Relaxed structures from a DFT study of Cl substituting for Ni at the coincidence interface of NiAl(110) with two sheets of graphene

They can include metastable forms and reference structures, such as a clean host or a free molecule. Learned potentials proposed many of the starting structures, and made any amorphous part.

A periodic cell (Al54C80ClNi53), relaxed in r2SCAN+rVV10 with the first 58 atoms held:
188
Lattice="8.5725 0 0 0 12.1234 0 -4.1205 0 20.717" pbc="T T T"
C -2.242 1.199 15.523
C -0.816 1.199 15.523
C 2.044 1.199 15.521
C 3.47 1.199 15.521
C -2.959 2.412 15.52
C -0.099 2.412 15.523
C 1.327 2.412 15.523
C 4.187 2.412 15.52
C -2.242 3.624 15.518
C -0.817 3.624 15.521
C 2.045 3.624 15.52
C 3.47 3.624 15.517
C -2.959 4.836 15.518
C -0.098 4.836 15.52
C 1.327 4.836 15.518
C 4.188 4.836 15.517
C -2.242 6.049 15.521
C -0.816 6.049 15.519
C 2.044 6.049 15.517
C 3.47 6.049 15.518
C -2.959 7.262 15.518
C -0.098 7.261 15.52
C 1.327 7.261 15.518
C 4.188 7.262 15.517
C -2.242 8.473 15.518
C -0.817 8.473 15.521
C 2.045 8.473 15.52
C 3.47 8.473 15.517
C -2.959 9.685 15.52
C -0.099 9.686 15.523
C 1.327 9.686 15.523
C 4.187 9.686 15.52
C -2.242 10.898 15.523
C -0.816 10.898 15.523
C 2.044 10.899 15.521
C 3.47 10.899 15.521
C -2.96 12.11 15.522
C -0.098 12.11 15.523
C 1.327 12.11 15.521
C 4.188 12.11 15.52
Al -2.02 2.006 19.077
Al 0.838 2.009 19.075
Al 3.696 2.007 19.075
Al -2.019 6.049 19.073
Al 0.839 6.049 19.079
Al 3.695 6.049 19.073
Al -2.02 10.091 19.077
Al 0.838 10.088 19.075
Al 3.696 10.09 19.075
Ni -3.449 4.03 19.255
Ni -0.593 4.028 19.253
Ni 2.267 4.027 19.254
Ni -3.449 8.068 19.255
Ni -0.593 8.07 19.253
Ni 2.267 8.07 19.254
Ni -3.45 12.11 19.255
Ni -0.588 12.11 19.254
Ni 2.263 12.11 19.255
Al 2.1 4.027 0.446
Al 4.959 4.028 0.446
Al 7.816 4.028 0.447
Al 2.102 8.069 0.442
Al 4.958 8.067 0.44
Al 7.816 8.069 0.442
Al 2.103 12.11 0.442
Al 4.958 12.112 0.442
Al 7.815 12.11 0.442
Ni 0.672 2.006 0.465
Ni 3.53 2.009 0.467
Ni 6.388 2.009 0.464
Ni 0.672 6.05 0.464
Ni 3.528 6.047 0.466
Ni 6.389 6.047 0.464
Ni 0.673 10.09 0.466
Ni 3.532 10.09 0.465
Ni 6.385 10.089 0.466
Ni 0.672 8.075 2.444
Ni 3.535 8.065 2.448
Ni 6.384 8.066 2.443
Ni 0.672 12.104 2.444
Ni 3.536 12.113 2.449
Ni 6.385 12.112 2.445
Al 2.097 2.006 2.47
Al 4.961 2.011 2.47
Al 7.819 2.008 2.472
Ni 0.672 4.027 2.454
Ni 3.526 4.028 2.456
Ni 6.391 4.028 2.466
Al 2.097 6.048 2.47
Al 4.961 6.044 2.469
Al 7.819 6.047 2.471
Al 2.112 10.089 2.468
Al 4.962 10.089 2.469
Al 7.806 10.089 2.47
Ni 0.673 2 4.502
Ni 3.527 2.01 4.484
Ni 6.392 2.001 4.495
Al -0.754 4.027 4.487
Al 2.096 4.027 4.483
Al 4.96 4.027 4.484
Ni 3.526 6.044 4.483
Ni 0.673 6.054 4.501
Ni 6.392 6.054 4.493
Al -0.755 8.07 4.465
Al 2.101 8.07 4.466
Al 4.961 8.065 4.474
Ni 0.669 10.088 4.455
Ni 3.564 10.089 4.498
Ni 6.368 10.089 4.515
Al -0.755 12.108 4.466
Al 2.101 12.108 4.466
Al 4.962 12.113 4.476
Al 2.112 10.088 6.436
Ni 6.4 0.003 6.478
Al -0.755 2.033 6.498
Al 2.105 1.998 6.5
Al 4.948 2.013 6.496
Ni 0.685 4.027 6.511
Ni 3.523 4.026 6.487
Ni 6.375 4.026 6.514
Al -0.756 6.02 6.495
Al 4.947 6.04 6.493
Al 2.105 6.056 6.502
Ni 6.399 8.049 6.474
Ni 0.66 8.08 6.492
Ni 3.53 8.077 6.46
Al -0.761 10.088 6.476
Ni 0.661 12.096 6.491
Ni 3.53 12.1 6.461
Al 5.013 10.088 6.604
Ni 0.688 2.031 8.42
Ni 3.518 2.031 8.417
Ni 6.366 1.971 8.423
Ni 0.681 6.024 8.421
Ni 3.523 6.021 8.417
Ni 6.364 6.08 8.417
Ni 0.815 10.091 8.365
Ni 3.441 10.088 8.386
Al 4.899 -0.001 8.529
Al -0.738 0.074 8.498
Al -0.743 7.979 8.497
Al 4.897 8.054 8.527
Al 2.118 0.023 8.614
Al -0.778 4.025 8.613
Al 2.105 4.029 8.614
Al 4.963 4.025 8.613
Al 2.116 8.028 8.608
Cl -1.044 10.073 9.67
C 0.632 1.198 12.239
C 3.494 1.197 12.211
C 4.919 1.197 12.222
C -1.511 2.408 12.189
C 1.351 2.409 12.183
C 2.776 2.409 12.176
C 5.638 2.408 12.184
C -0.792 3.622 12.16
C 0.633 3.622 12.161
C 3.494 3.622 12.156
C 4.919 3.622 12.156
C -1.511 4.836 12.167
C 1.351 4.836 12.161
C 2.776 4.835 12.157
C 5.637 4.836 12.165
C -0.792 6.048 12.207
C 0.632 6.048 12.196
C 3.494 6.048 12.182
C 4.918 6.048 12.193
C 1.35 7.261 12.238
C 2.775 7.261 12.222
C -0.792 1.197 12.252
C -1.511 7.26 12.274
C 5.637 7.259 12.256
C 0.631 8.472 12.318
C 3.493 8.473 12.268
C 4.919 8.472 12.295
C 1.35 9.685 12.334
C 2.774 9.684 12.297
C 3.494 10.896 12.289
C 4.918 10.896 12.32
C -1.51 12.109 12.334
C 1.35 12.108 12.284
C 2.775 12.108 12.255
C 5.637 12.109 12.295
C -0.794 8.471 12.364
C -1.513 9.683 12.439
C 5.638 9.683 12.37
C -0.793 10.899 12.426
C 0.631 10.898 12.365

A periodic cell (Al54C80ClNi53), relaxed in r2SCAN+rVV10 with the first 58 atoms held:
188
Lattice="8.5725 0 0 0 12.1234 0 -4.1205 0 20.717" pbc="T T T"
C -2.242 1.199 15.523
C -0.816 1.199 15.523
C 2.044 1.199 15.521
C 3.47 1.199 15.521
C -2.959 2.412 15.52
C -0.099 2.412 15.523
C 1.327 2.412 15.523
C 4.187 2.412 15.52
C -2.242 3.624 15.518
C -0.817 3.624 15.521
C 2.045 3.624 15.52
C 3.47 3.624 15.517
C -2.959 4.836 15.518
C -0.098 4.836 15.52
C 1.327 4.836 15.518
C 4.188 4.836 15.517
C -2.242 6.049 15.521
C -0.816 6.049 15.519
C 2.044 6.049 15.517
C 3.47 6.049 15.518
C -2.959 7.262 15.518
C -0.098 7.261 15.52
C 1.327 7.261 15.518
C 4.188 7.262 15.517
C -2.242 8.473 15.518
C -0.817 8.473 15.521
C 2.045 8.473 15.52
C 3.47 8.473 15.517
C -2.959 9.685 15.52
C -0.099 9.686 15.523
C 1.327 9.686 15.523
C 4.187 9.686 15.52
C -2.242 10.898 15.523
C -0.816 10.898 15.523
C 2.044 10.899 15.521
C 3.47 10.899 15.521
C -2.96 12.11 15.522
C -0.098 12.11 15.523
C 1.327 12.11 15.521
C 4.188 12.11 15.52
Al -2.02 2.006 19.077
Al 0.838 2.009 19.075
Al 3.696 2.007 19.075
Al -2.019 6.049 19.073
Al 0.839 6.049 19.079
Al 3.695 6.049 19.073
Al -2.02 10.091 19.077
Al 0.838 10.088 19.075
Al 3.696 10.09 19.075
Ni -3.449 4.03 19.255
Ni -0.593 4.028 19.253
Ni 2.267 4.027 19.254
Ni -3.449 8.068 19.255
Ni -0.593 8.07 19.253
Ni 2.267 8.07 19.254
Ni -3.45 12.11 19.255
Ni -0.588 12.11 19.254
Ni 2.263 12.11 19.255
Al 2.1 4.03 0.447
Al 4.956 4.03 0.446
Al 7.817 4.03 0.446
Al 2.101 8.07 0.442
Al 4.958 8.069 0.44
Al 7.814 8.07 0.442
Al 2.101 12.112 0.441
Al 4.958 12.113 0.442
Al 7.814 12.112 0.442
Ni 0.671 2.007 0.465
Ni 3.529 2.01 0.465
Ni 6.387 2.01 0.467
Ni 3.528 6.049 0.464
Ni 6.388 6.049 0.467
Ni 0.672 6.052 0.465
Ni 0.67 10.091 0.466
Ni 3.531 10.091 0.466
Ni 6.384 10.091 0.465
Ni 0.672 8.078 2.445
Ni 3.532 8.07 2.445
Ni 6.38 8.069 2.449
Ni 0.672 12.108 2.444
Ni 3.532 12.116 2.444
Ni 6.382 12.117 2.449
Al 2.098 2.011 2.471
Al 4.956 2.015 2.47
Al 7.819 2.01 2.47
Ni 0.672 4.031 2.454
Ni 3.525 4.031 2.466
Ni 6.39 4.031 2.457
Al 4.955 6.048 2.47
Al 2.098 6.051 2.472
Al 7.82 6.052 2.471
Al 2.111 10.093 2.47
Al 4.954 10.093 2.469
Al 7.804 10.093 2.467
Ni 0.671 2.007 4.501
Ni 3.525 2.007 4.493
Ni 6.39 2.017 4.484
Al -0.752 4.034 4.483
Al 2.098 4.034 4.487
Al 4.957 4.034 4.485
Ni 0.672 6.061 4.503
Ni 3.525 6.06 4.495
Ni 6.39 6.051 4.484
Al -0.757 8.076 4.466
Al 2.099 8.076 4.467
Al 4.955 8.071 4.476
Ni 0.675 10.095 4.455
Ni 3.549 10.095 4.515
Ni 6.353 10.095 4.498
Al -0.756 12.114 4.466
Al 2.099 12.114 4.465
Al 4.955 12.119 4.474
Al -0.767 10.097 6.435
Ni 3.518 0.013 6.474
Al -0.761 2.006 6.501
Al 2.1 2.042 6.496
Al 4.969 2.022 6.494
Ni 0.659 4.035 6.512
Ni 3.542 4.036 6.514
Ni 6.394 4.035 6.488
Al 2.099 6.029 6.499
Al 4.969 6.049 6.495
Al -0.761 6.064 6.501
Ni 0.684 8.089 6.493
Ni 3.517 8.059 6.479
Ni 6.387 8.085 6.461
Al 2.105 10.097 6.475
Ni 0.685 12.105 6.491
Ni 6.387 12.108 6.46
Al 4.903 10.097 6.603
Ni 0.662 2.039 8.421
Ni 3.551 1.98 8.42
Ni 6.397 2.042 8.417
Ni 0.656 6.032 8.422
Ni 6.397 6.03 8.416
Ni 3.553 6.093 8.424
Ni 0.532 10.095 8.365
Ni 6.476 10.098 8.384
Al 5.021 0.01 8.527
Al 2.086 0.084 8.497
Al 2.082 7.989 8.501
Al 5.019 8.064 8.53
Al -0.773 0.032 8.609
Al -0.76 4.034 8.62
Al 2.123 4.038 8.609
Al 4.953 4.036 8.613
Al -0.773 8.04 8.613
Cl 2.395 10.121 9.669
C -0.826 1.193 12.218
C 0.599 1.193 12.226
C 3.46 1.193 12.238
C 4.885 1.194 12.229
C -1.545 2.405 12.176
C 1.317 2.405 12.183
C 2.741 2.405 12.185
C 5.604 2.405 12.18
C -0.827 3.619 12.156
C 0.599 3.618 12.157
C 3.459 3.618 12.159
C 4.885 3.619 12.157
C -1.545 4.832 12.161
C 1.317 4.832 12.162
C 2.741 4.832 12.162
C 5.603 4.832 12.162
C -0.826 6.045 12.191
C 0.598 6.045 12.194
C 3.46 6.045 12.198
C 4.884 6.045 12.194
C -1.545 7.257 12.229
C 5.603 7.257 12.235
C 1.317 7.256 12.262
C 2.741 7.256 12.268
C -0.827 8.469 12.284
C 0.599 8.469 12.324
C 3.459 8.468 12.35
C 4.884 8.468 12.3
C -1.545 9.681 12.305
C 5.603 9.681 12.315
C -0.826 10.892 12.309
C 4.884 10.893 12.332
C -1.545 12.105 12.261
C 1.317 12.104 12.306
C 2.742 12.105 12.32
C 5.603 12.105 12.27
C 1.316 9.679 12.411
C 2.742 9.679 12.437
C 0.598 10.892 12.355
C 3.461 10.893 12.395

A periodic cell (Al54C80ClNi53), relaxed in r2SCAN+rVV10 with the first 58 atoms held:
188
Lattice="8.5725 0 0 0 12.1234 0 -4.1205 0 20.717" pbc="T T T"
C -2.242 1.199 15.523
C -0.816 1.199 15.523
C 2.044 1.199 15.521
C 3.47 1.199 15.521
C -2.959 2.412 15.52
C -0.099 2.412 15.523
C 1.327 2.412 15.523
C 4.187 2.412 15.52
C -2.242 3.624 15.518
C -0.817 3.624 15.521
C 2.045 3.624 15.52
C 3.47 3.624 15.517
C -2.959 4.836 15.518
C -0.098 4.836 15.52
C 1.327 4.836 15.518
C 4.188 4.836 15.517
C -2.242 6.049 15.521
C -0.816 6.049 15.519
C 2.044 6.049 15.517
C 3.47 6.049 15.518
C -2.959 7.262 15.518
C -0.098 7.261 15.52
C 1.327 7.261 15.518
C 4.188 7.262 15.517
C -2.242 8.473 15.518
C -0.817 8.473 15.521
C 2.045 8.473 15.52
C 3.47 8.473 15.517
C -2.959 9.685 15.52
C -0.099 9.686 15.523
C 1.327 9.686 15.523
C 4.187 9.686 15.52
C -2.242 10.898 15.523
C -0.816 10.898 15.523
C 2.044 10.899 15.521
C 3.47 10.899 15.521
C -2.96 12.11 15.522
C -0.098 12.11 15.523
C 1.327 12.11 15.521
C 4.188 12.11 15.52
Al -2.02 2.006 19.077
Al 0.838 2.009 19.075
Al 3.696 2.007 19.075
Al -2.019 6.049 19.073
Al 0.839 6.049 19.079
Al 3.695 6.049 19.073
Al -2.02 10.091 19.077
Al 0.838 10.088 19.075
Al 3.696 10.09 19.075
Ni -3.449 4.03 19.255
Ni -0.593 4.028 19.253
Ni 2.267 4.027 19.254
Ni -3.449 8.068 19.255
Ni -0.593 8.07 19.253
Ni 2.267 8.07 19.254
Ni -3.45 12.11 19.255
Ni -0.588 12.11 19.254
Ni 2.263 12.11 19.255
Al 2.102 4.028 0.442
Al 4.957 4.027 0.44
Al 7.815 4.028 0.442
Al 2.102 8.07 0.442
Al 4.957 8.071 0.44
Al 7.815 8.069 0.442
Al 2.099 12.11 0.445
Al 4.959 12.11 0.449
Al 7.815 12.11 0.447
Ni 0.671 2.009 0.465
Ni 3.529 2.006 0.467
Ni 6.387 2.006 0.465
Ni 0.673 6.049 0.466
Ni 3.53 6.049 0.465
Ni 6.385 6.049 0.466
Ni 0.671 10.088 0.465
Ni 3.529 10.091 0.467
Ni 6.387 10.091 0.464
Ni 0.671 4.034 2.445
Ni 3.534 4.024 2.449
Ni 6.383 4.026 2.444
Ni 0.671 8.064 2.444
Ni 3.535 8.073 2.449
Ni 6.383 8.071 2.444
Al 2.096 2.008 2.47
Al 4.96 2.004 2.47
Al 7.817 2.007 2.472
Al 2.111 6.049 2.468
Al 4.961 6.049 2.469
Al 7.805 6.049 2.47
Al 2.096 10.089 2.47
Al 4.96 10.094 2.47
Al 7.818 10.09 2.472
Ni 0.671 12.11 2.454
Ni 3.525 12.111 2.457
Ni 6.391 12.11 2.467
Ni 0.671 2.014 4.502
Ni 3.525 2.004 4.484
Ni 6.39 2.014 4.495
Al -0.756 4.03 4.466
Al 2.099 4.03 4.467
Al 4.96 4.025 4.475
Ni 0.667 6.048 4.456
Ni 3.563 6.049 4.5
Ni 6.366 6.049 4.515
Al -0.756 8.068 4.466
Al 2.099 8.068 4.467
Al 4.96 8.073 4.475
Ni 0.671 10.084 4.502
Ni 3.525 10.094 4.483
Ni 6.391 10.084 4.494
Al -0.755 12.111 4.488
Al 2.094 12.111 4.483
Al 4.958 12.11 4.485
Al 2.109 6.049 6.438
Al -0.757 1.981 6.498
Al 2.104 2.017 6.501
Al 4.945 2.001 6.495
Ni 0.658 4.041 6.492
Ni 3.528 4.038 6.462
Ni 6.398 4.01 6.476
Al -0.763 6.049 6.476
Ni 0.657 8.056 6.492
Ni 3.527 8.06 6.461
Ni 6.397 8.088 6.476
Al -0.757 10.117 6.497
Al 2.103 10.081 6.501
Al 4.945 10.097 6.494
Ni 0.684 12.111 6.513
Ni 3.52 12.111 6.488
Ni 6.373 12.111 6.514
Al 5.011 6.049 6.604
Ni 0.684 1.982 8.422
Ni 3.517 1.981 8.418
Ni 6.363 2.045 8.421
Ni 0.809 6.048 8.369
Ni 3.439 6.049 8.387
Ni 0.685 10.116 8.421
Ni 3.517 10.117 8.417
Ni 6.362 10.053 8.42
Al -0.741 3.939 8.499
Al 4.895 4.014 8.53
Al 4.895 8.084 8.529
Al -0.742 8.16 8.5
Al 2.114 3.991 8.609
Al 2.115 8.106 8.609
Al -0.782 12.11 8.611
Al 2.103 12.111 8.622
Al 4.963 12.111 8.611
Cl -1.068 6.052 9.661
C -1.516 0.012 12.159
C 1.345 0.012 12.153
C 2.77 0.012 12.152
C 5.631 0.012 12.16
C -0.798 1.226 12.177
C 0.627 1.226 12.171
C 3.488 1.226 12.166
C 4.913 1.225 12.172
C -1.517 2.437 12.226
C 1.345 2.438 12.208
C 2.77 2.438 12.199
C 5.632 2.437 12.218
C 3.489 3.65 12.242
C 3.489 8.497 12.239
C -1.517 9.71 12.223
C 1.345 9.709 12.206
C 2.77 9.71 12.197
C 5.632 9.71 12.215
C -0.798 10.921 12.176
C 0.627 10.921 12.171
C 3.488 10.922 12.165
C 4.913 10.922 12.171
C -0.799 3.649 12.303
C 0.627 3.649 12.279
C 4.914 3.649 12.257
C 1.345 4.862 12.32
C 2.77 4.862 12.283
C 5.633 4.861 12.334
C 3.489 6.074 12.295
C 4.913 6.074 12.323
C 1.345 7.285 12.318
C 2.77 7.285 12.281
C 5.633 7.286 12.332
C -0.798 8.498 12.3
C 0.627 8.498 12.277
C 4.914 8.498 12.255
C -1.516 4.86 12.395
C -0.797 6.074 12.45
C 0.627 6.074 12.386
C -1.516 7.287 12.392

A periodic cell (Al54C80ClNi53), relaxed in r2SCAN+rVV10 with the first 58 atoms held:
188
Lattice="8.5725 0 0 0 12.1234 0 -4.1205 0 20.717" pbc="T T T"
C -2.242 1.199 15.523
C -0.816 1.199 15.523
C 2.044 1.199 15.521
C 3.47 1.199 15.521
C -2.959 2.412 15.52
C -0.099 2.412 15.523
C 1.327 2.412 15.523
C 4.187 2.412 15.52
C -2.242 3.624 15.518
C -0.817 3.624 15.521
C 2.045 3.624 15.52
C 3.47 3.624 15.517
C -2.959 4.836 15.518
C -0.098 4.836 15.52
C 1.327 4.836 15.518
C 4.188 4.836 15.517
C -2.242 6.049 15.521
C -0.816 6.049 15.519
C 2.044 6.049 15.517
C 3.47 6.049 15.518
C -2.959 7.262 15.518
C -0.098 7.261 15.52
C 1.327 7.261 15.518
C 4.188 7.262 15.517
C -2.242 8.473 15.518
C -0.817 8.473 15.521
C 2.045 8.473 15.52
C 3.47 8.473 15.517
C -2.959 9.685 15.52
C -0.099 9.686 15.523
C 1.327 9.686 15.523
C 4.187 9.686 15.52
C -2.242 10.898 15.523
C -0.816 10.898 15.523
C 2.044 10.899 15.521
C 3.47 10.899 15.521
C -2.96 12.11 15.522
C -0.098 12.11 15.523
C 1.327 12.11 15.521
C 4.188 12.11 15.52
Al -2.02 2.006 19.077
Al 0.838 2.009 19.075
Al 3.696 2.007 19.075
Al -2.019 6.049 19.073
Al 0.839 6.049 19.079
Al 3.695 6.049 19.073
Al -2.02 10.091 19.077
Al 0.838 10.088 19.075
Al 3.696 10.09 19.075
Ni -3.449 4.03 19.255
Ni -0.593 4.028 19.253
Ni 2.267 4.027 19.254
Ni -3.449 8.068 19.255
Ni -0.593 8.07 19.253
Ni 2.267 8.07 19.254
Ni -3.45 12.11 19.255
Ni -0.588 12.11 19.254
Ni 2.263 12.11 19.255
Al 2.099 4.027 0.447
Al 4.955 4.027 0.445
Al 7.816 4.027 0.447
Al 2.099 8.069 0.442
Al 4.958 8.068 0.441
Al 7.814 8.067 0.441
Al 2.1 12.11 0.442
Al 4.958 12.11 0.444
Al 7.814 12.111 0.441
Ni 0.671 2.008 0.464
Ni 3.528 2.005 0.465
Ni 6.385 2.008 0.467
Ni 0.672 6.047 0.464
Ni 3.527 6.049 0.464
Ni 6.386 6.047 0.467
Ni 0.669 10.089 0.466
Ni 3.53 10.089 0.466
Ni 6.387 10.089 0.466
Ni 0.667 8.066 2.444
Ni 3.527 8.073 2.444
Ni 6.39 8.063 2.449
Ni 0.667 12.11 2.445
Ni 3.526 12.103 2.446
Ni 6.39 12.112 2.45
Al 2.101 2.006 2.472
Al 4.952 2.005 2.471
Al 7.816 2.01 2.47
Ni 0.674 4.026 2.467
Ni 3.527 4.026 2.454
Ni 6.381 4.026 2.456
Al 2.1 6.046 2.471
Al 4.952 6.047 2.469
Al 7.816 6.043 2.47
Al 2.088 10.088 2.47
Al 4.967 10.088 2.469
Al 7.816 10.088 2.47
Ni 0.673 1.998 4.494
Ni 3.526 1.998 4.503
Ni 6.38 2.007 4.484
Al -0.759 4.024 4.485
Al 2.1 4.024 4.487
Al 4.949 4.025 4.482
Ni 6.38 6.042 4.483
Ni 0.672 6.051 4.494
Ni 3.526 6.051 4.5
Al -0.758 8.063 4.475
Al 2.099 8.067 4.466
Al 4.954 8.067 4.467
Ni 0.648 10.086 4.516
Ni 3.523 10.086 4.457
Ni 6.416 10.086 4.501
Al -0.758 12.11 4.476
Al 2.099 12.105 4.467
Al 4.954 12.105 4.468
Al 4.962 10.085 6.442
Ni 0.679 0.001 6.477
Al -0.773 2.01 6.494
Al 2.097 2.03 6.498
Al 4.958 1.994 6.502
Ni 0.656 4.023 6.513
Ni 3.538 4.023 6.511
Ni 6.374 4.023 6.487
Al -0.773 6.037 6.495
Al 2.097 6.017 6.496
Al 4.958 6.053 6.5
Ni 0.679 8.045 6.474
Ni 3.512 8.077 6.492
Ni 6.381 8.075 6.461
Al 2.091 10.085 6.476
Ni 3.511 12.092 6.495
Ni 6.382 12.096 6.462
Al -0.707 10.085 6.604
Ni 0.643 1.967 8.42
Ni 3.537 2.028 8.422
Ni 6.373 2.027 8.417
Ni 3.537 6.018 8.418
Ni 6.368 6.018 8.418
Ni 0.646 6.079 8.421
Ni 3.659 10.085 8.374
Ni 6.295 10.085 8.388
Al 2.111 0.071 8.501
Al -0.824 8.047 8.526
Al 2.111 7.975 8.497
Al -0.823 12.12 8.529
Al 4.967 0.019 8.611
Al -0.758 4.025 8.607
Al 2.074 4.022 8.613
Al 4.957 4.022 8.62
Al 4.967 8.028 8.611
Cl 1.771 10.077 9.66
C -2.195 1.223 12.214
C 0.667 1.224 12.241
C 2.091 1.224 12.249
C 4.953 1.223 12.221
C -1.476 2.435 12.178
C -0.052 2.435 12.184
C 2.81 2.435 12.188
C 4.234 2.435 12.183
C -2.194 3.648 12.157
C 0.667 3.648 12.161
C 2.092 3.648 12.16
C 4.953 3.648 12.156
C -1.476 4.862 12.16
C -0.051 4.862 12.163
C 2.81 4.862 12.166
C 4.235 4.862 12.165
C -2.195 6.074 12.186
C 0.668 6.074 12.197
C 2.091 6.075 12.205
C 4.954 6.074 12.193
C -1.476 7.286 12.229
C -0.051 7.287 12.244
C 4.235 7.286 12.249
C -1.476 0.011 12.264
C -0.051 0.012 12.295
C 2.81 0.012 12.323
C 4.235 0.012 12.288
C 2.81 7.286 12.265
C -2.194 8.498 12.271
C 0.668 8.498 12.324
C 4.953 8.498 12.286
C -1.475 9.711 12.304
C -0.052 9.711 12.349
C 4.234 9.71 12.346
C -2.195 10.923 12.294
C 4.954 10.923 12.312
C 2.093 8.498 12.352
C 2.813 9.71 12.409
C 0.667 10.925 12.379
C 2.093 10.925 12.414

A periodic cell (Al54C80Ni54), relaxed in r2SCAN+rVV10 with the first 58 atoms held:
188
Lattice="8.5725 0 0 0 12.1234 0 -4.1205 0 20.717" pbc="T T T"
C -2.242 1.199 15.523
C -0.816 1.199 15.523
C 2.044 1.199 15.521
C 3.47 1.199 15.521
C -2.959 2.412 15.52
C -0.099 2.412 15.523
C 1.327 2.412 15.523
C 4.187 2.412 15.52
C -2.242 3.624 15.518
C -0.817 3.624 15.521
C 2.045 3.624 15.52
C 3.47 3.624 15.517
C -2.959 4.836 15.518
C -0.098 4.836 15.52
C 1.327 4.836 15.518
C 4.188 4.836 15.517
C -2.242 6.049 15.521
C -0.816 6.049 15.519
C 2.044 6.049 15.517
C 3.47 6.049 15.518
C -2.959 7.262 15.518
C -0.098 7.261 15.52
C 1.327 7.261 15.518
C 4.188 7.262 15.517
C -2.242 8.473 15.518
C -0.817 8.473 15.521
C 2.045 8.473 15.52
C 3.47 8.473 15.517
C -2.959 9.685 15.52
C -0.099 9.686 15.523
C 1.327 9.686 15.523
C 4.187 9.686 15.52
C -2.242 10.898 15.523
C -0.816 10.898 15.523
C 2.044 10.899 15.521
C 3.47 10.899 15.521
C -2.96 12.11 15.522
C -0.098 12.11 15.523
C 1.327 12.11 15.521
C 4.188 12.11 15.52
Al -2.02 2.006 19.077
Al 0.838 2.009 19.075
Al 3.696 2.007 19.075
Al -2.019 6.049 19.073
Al 0.839 6.049 19.079
Al 3.695 6.049 19.073
Al -2.02 10.091 19.077
Al 0.838 10.088 19.075
Al 3.696 10.09 19.075
Ni -3.449 4.03 19.255
Ni -0.593 4.028 19.253
Ni 2.267 4.027 19.254
Ni -3.449 8.068 19.255
Ni -0.593 8.07 19.253
Ni 2.267 8.07 19.254
Ni -3.45 12.11 19.255
Ni -0.588 12.11 19.254
Ni 2.263 12.11 19.255
Ni 0.672 2.007 0.474
Ni 3.53 2.008 0.474
Ni 6.387 2.008 0.474
Al 2.101 4.028 0.451
Al 4.958 4.029 0.45
Al 7.816 4.028 0.451
Ni 0.672 6.049 0.474
Ni 3.529 6.049 0.474
Ni 6.388 6.049 0.474
Al 2.101 8.07 0.451
Al 4.958 8.069 0.45
Al 7.816 8.069 0.451
Ni 0.672 10.09 0.474
Ni 3.53 10.09 0.474
Ni 6.387 10.09 0.474
Al 2.101 12.111 0.451
Al 4.958 12.111 0.452
Al 7.815 12.111 0.451
Al 2.101 2.008 2.485
Al 4.958 2.008 2.485
Al 7.815 2.008 2.485
Ni 0.672 4.028 2.467
Ni 3.529 4.029 2.467
Ni 6.387 4.029 2.467
Al 2.1 6.049 2.485
Al 4.958 6.049 2.485
Al 7.816 6.049 2.485
Ni 0.672 8.07 2.467
Ni 3.529 8.07 2.467
Ni 6.387 8.069 2.467
Al 2.101 10.09 2.485
Al 4.958 10.09 2.485
Al 7.815 10.09 2.485
Ni 0.672 12.111 2.467
Ni 3.529 12.111 2.467
Ni 6.387 12.111 2.467
Ni 0.672 2.008 4.515
Ni 3.529 2.008 4.515
Ni 6.387 2.008 4.515
Al -0.757 4.029 4.497
Al 2.101 4.029 4.497
Al 4.958 4.029 4.497
Ni 0.671 6.049 4.515
Ni 3.529 6.049 4.515
Ni 6.387 6.049 4.515
Al -0.757 8.07 4.497
Al 2.101 8.07 4.497
Al 4.958 8.07 4.497
Ni 0.672 10.09 4.515
Ni 3.529 10.091 4.515
Ni 6.387 10.09 4.515
Al -0.757 12.111 4.497
Al 2.1 12.111 4.497
Al 4.958 12.111 4.497
Al -0.757 2.008 6.53
Al 2.1 2.008 6.531
Al 4.958 2.008 6.531
Ni 0.672 4.029 6.508
Ni 3.529 4.029 6.508
Ni 6.386 4.029 6.508
Al -0.757 6.049 6.532
Al 2.101 6.049 6.53
Al 4.958 6.049 6.53
Ni 0.672 8.07 6.508
Ni 3.529 8.07 6.508
Ni 6.386 8.07 6.508
Al -0.757 10.09 6.531
Al 2.1 10.091 6.531
Al 4.958 10.091 6.531
Ni 0.671 12.111 6.509
Ni 3.529 12.111 6.508
Ni 6.388 12.111 6.509
Ni 0.67 2.007 8.444
Ni 3.529 2.01 8.444
Ni 6.389 2.008 8.445
Ni 0.675 6.049 8.445
Ni 3.53 6.05 8.442
Ni 6.383 6.049 8.445
Ni 0.671 10.091 8.444
Ni 3.529 10.089 8.443
Ni 6.388 10.091 8.445
Al -0.757 4.031 8.622
Al 2.101 4.028 8.626
Al 4.958 4.028 8.626
Al -0.757 8.068 8.621
Al 2.1 8.071 8.626
Al 4.958 8.071 8.626
Al -0.757 12.111 8.627
Al 2.102 12.111 8.624
Al 4.957 12.111 8.623
C -2.251 1.16 12.181
C 0.611 1.16 12.182
C 2.035 1.16 12.184
C 4.897 1.16 12.183
C -1.532 2.372 12.181
C -0.108 2.372 12.182
C 2.754 2.371 12.183
C 4.178 2.371 12.182
C -2.251 3.584 12.181
C 0.611 3.584 12.181
C 2.035 3.584 12.181
C 4.897 3.584 12.179
C -1.533 4.796 12.179
C -0.108 4.796 12.179
C 2.754 4.797 12.181
C 4.178 4.797 12.182
C -2.252 6.009 12.179
C 0.611 6.009 12.179
C 2.035 6.009 12.183
C 4.897 6.009 12.182
C -1.533 7.221 12.179
C -0.108 7.221 12.18
C 2.754 7.221 12.181
C 4.178 7.221 12.182
C -2.251 8.434 12.181
C 0.61 8.434 12.181
C 2.035 8.434 12.181
C 4.897 8.434 12.179
C -1.532 9.646 12.181
C -0.108 9.646 12.182
C 2.754 9.646 12.183
C 4.178 9.646 12.182
C -2.251 10.858 12.181
C 0.611 10.858 12.181
C 2.035 10.858 12.184
C 4.897 10.858 12.183
C -1.533 12.07 12.18
C -0.108 12.07 12.18
C 2.754 12.07 12.183
C 4.178 12.07 12.184
